Relaxed crystal structures

MgGa2As2 (R-3m), relaxed in r2SCAN+rVV10:
{"group": "R-3m", "cell": {"a": 3.874, "c": 24.206}, "sites": [["Mg", "3a", 0, 0, 0], ["Ga", "6c", 0, 0, 0.4497], ["As", "6c", 0, 0, 0.2625]]}

CaGa4As4 (P-3m1), relaxed in r2SCAN+rVV10:
{"group": "P-3m1", "cell": {"a": 3.984, "c": 14.829}, "sites": [["Ca", "1a", 0, 0, 0], ["As", "2d", "2/3", "1/3", 0.129], ["Ga", "2d", "1/3", "2/3", 0.1972], ["As", "2d", "1/3", "2/3", 0.3586], ["Ga", "2c", 0, 0, 0.4174]]}

CaGa2BiAs (P21/m), relaxed in r2SCAN+rVV10:
{"group": "P2_1/m", "cell": {"a": 7.272, "b": 4.184, "c": 8.831, "beta": 105.78}, "sites": [["Ca", "2e", 0.7351, 0.75, -0.0081], ["As", "2e", 0.4942, 0.75, 0.2225], ["Bi", "2e", 0.9965, 0.25, 0.2439], ["Ga", "2e", 0.2337, 0.75, 0.3596], ["Ga", "2e", 0.6756, 0.25, 0.3545]]}

SrGa2BiAs (P2/m), relaxed in r2SCAN+rVV10:
{"group": "P2/m", "cell": {"a": 7.423, "b": 4.26, "c": 9.054, "beta": 105.68}, "sites": [["Sr", "1a", 0, 0, 0], ["Sr", "1e", 0.5, 0.5, 0], ["As", "2m", 0.7485, 0, 0.2468], ["Bi", "2n", 0.2492, 0.5, 0.2472], ["Ga", "2m", 0.476, 0, 0.3625], ["Ga", "2n", 0.9341, 0.5, 0.3607]]}

SrGa2BiAs (C2/m), relaxed in r2SCAN+rVV10:
{"group": "C2/m", "cell": {"a": 17.632, "b": 4.25, "c": 7.405, "beta": 98.08}, "sites": [["Sr", "4i", 0.7434, 0, 0.2644], ["As", "4i", 0.8756, 0, 0.6238], ["Bi", "4i", 0.3693, 0, 0.1262], ["Ga", "4i", 0.9307, 0, 0.9609], ["Ga", "4i", 0.4308, 0, 0.4912]]}

SrGa2BiAs (P21/m), relaxed in r2SCAN+rVV10:
{"group": "P2_1/m", "cell": {"a": 7.395, "b": 4.257, "c": 9.045, "beta": 105.7}, "sites": [["Sr", "2e", 0.7394, 0.75, -0.0071], ["As", "2e", 0.4981, 0.75, 0.234], ["Bi", "2e", 0.0008, 0.25, 0.257], ["Ga", "2e", 0.2347, 0.75, 0.3621], ["Ga", "2e", 0.6766, 0.25, 0.3588]]}

BaGa2BiAs (P21/m), relaxed in r2SCAN+rVV10:
{"group": "P2_1/m", "cell": {"a": 7.526, "b": 4.328, "c": 9.266, "beta": 105.57}, "sites": [["Ba", "2e", 0.7392, 0.75, -0.0075], ["As", "2e", 0.5019, 0.75, 0.247], ["Bi", "2e", 0.0041, 0.25, 0.2663], ["Ga", "2e", 0.2343, 0.75, 0.3644], ["Ga", "2e", 0.6792, 0.25, 0.3629]]}

SrGa2BiAs (C2/m), relaxed in r2SCAN+rVV10:
{"group": "C2/m", "cell": {"a": 17.578, "b": 4.26, "c": 7.387, "beta": 98.12}, "sites": [["Sr", "2a", 0, 0, 0], ["Sr", "2d", 0, 0.5, 0.5], ["As", "4i", 0.115, 0, 0.3698], ["Bi", "4i", 0.6312, 0, 0.8769], ["Ga", "4i", 0.1825, 0, 0.6931], ["Ga", "4i", 0.6777, 0, 0.2549]]}

SrGa2BiAs (R-3m), relaxed in r2SCAN+rVV10:
{"group": "R-3m", "cell": {"a": 4.266, "c": 52.564}, "sites": [["Ga", "6c", 0, 0, 0.0231], ["As", "6c", 0, 0, 0.3736], ["Sr", "6c", 0, 0, 0.7445], ["Bi", "6c", 0, 0, 0.1218], ["Ga", "6c", 0, 0, 0.4769]]}

SrGa2BiAs (Pm), relaxed in r2SCAN+rVV10:
{"group": "Pm", "cell": {"a": 6.735, "b": 4.246, "c": 18.268, "beta": 90.72}, "sites": [["Sr", "1a", 0, 0, 0], ["Sr", "1a", 0.1235, 0, 0.5222], ["Sr", "1b", 0.485, 0.5, 0.7286], ["Sr", "1b", 0.5668, 0.5, 0.2508], ["Ga", "1a", 0.2381, 0, 0.2045], ["Ga", "1a", 0.2703, 0, 0.3434], ["Ga", "1a", 0.8105, 0, 0.8299], ["Ga", "1a", 0.8506, 0, 0.694], ["Ga", "1b", 0.3428, 0.5, 0.0541], ["Ga", "1b", 0.3529, 0.5, 0.9173], ["Ga", "1b", 0.736, 0.5, 0.5621], ["Ga", "1b", 0.7366, 0.5, 0.4285], ["Bi", "1a", 0.2226, 0, 0.8345], ["Bi", "1a", 0.5667, 0, 0.0985], ["Bi", "1a", 0.8634, 0, 0.3476], ["Bi", "1b", 0.0173, 0.5, 0.1589], ["As", "1a", 0.5551, 0, 0.6], ["As", "1b", 0.0291, 0.5, 0.6555], ["As", "1b", 0.3659, 0.5, 0.4139], ["As", "1b", 0.721, 0.5, 0.9005]]}
